Relaxed structures from a DFT study of gaseous Cu(acac)(NCMe); name: (acetonitrile)(acetylacetonato)copper

They can include metastable forms and fragments. An ion may have rearranged or come apart. Learned potentials proposed many of the starting structures.

The neutral form of Cu(acac)(NCMe) (7 C, 1 Cu, 10 H, 1 N and 2 O atoms, singlet), relaxed in ωB97X-D3(BJ):
21
pbc="F F F"
Cu -0.07 -0.938 -0.194
C 1.124 2.084 2.571
C 0.567 1.416 1.328
O 0.603 0.151 1.333
C 0.068 2.238 0.293
C -0.486 1.798 -0.929
C -0.969 2.842 -1.918
O -0.629 0.596 -1.304
H 0.563 1.726 3.449
H 2.171 1.771 2.706
H 1.074 3.18 2.529
H 0.114 3.316 0.453
H -0.829 3.871 -1.559
H -2.036 2.669 -2.127
H -0.427 2.711 -2.868
C -0.148 -5.395 -0.679
C -0.127 -3.942 -0.526
N -0.109 -2.802 -0.407
H -0.438 -5.865 0.272
H -0.869 -5.679 -1.459
H 0.853 -5.75 -0.965

The cation of Cu(acac)(NCMe) (7 C, 1 Cu, 10 H, 1 N and 2 O atoms, charge +1, doublet), relaxed in ωB97X-D3(BJ):
21
pbc="F F F"
Cu 0.219 -0.672 -0.822
C 0.701 3.287 -1.761
C 0.386 2.076 -0.934
O 0.524 0.95 -1.551
C -0.024 2.193 0.398
C -0.338 1.107 1.232
C -0.766 1.337 2.653
O -0.29 -0.129 0.883
H 1.738 3.214 -2.124
H 0.044 3.298 -2.645
H 0.572 4.216 -1.194
H -0.104 3.195 0.817
H -0.809 2.403 2.904
H -0.059 0.827 3.326
H -1.755 0.879 2.808
C -0.037 -5.19 -0.637
C 0.051 -3.739 -0.721
N 0.121 -2.599 -0.785
H -0.145 -5.485 0.417
H -0.91 -5.534 -1.21
H 0.879 -5.634 -1.054

The anion of Cu(acac)(NCMe) (7 C, 1 Cu, 10 H, 1 N and 2 O atoms, charge -1, doublet), relaxed in ωB97X-D3(BJ):
21
pbc="F F F"
Cu -0.322 -0.121 -1.219
C 0.07 -3.143 1.805
C 0.219 -1.767 1.168
O -0.269 -1.664 0.009
C 0.871 -0.761 1.907
C 1.089 0.574 1.455
C 1.817 1.528 2.401
O 0.741 1.044 0.354
H -1.001 -3.399 1.857
H 0.554 -3.891 1.158
H 0.505 -3.198 2.814
H 1.237 -1.025 2.902
H 2.717 1.91 1.896
H 1.164 2.391 2.606
H 2.105 1.057 3.353
C -2.207 1.994 -4.345
C -0.988 1.187 -3.895
N -0.776 0.686 -2.816
H -2.675 1.513 -5.22
H -2.958 2.084 -3.532
H -1.893 3.003 -4.66
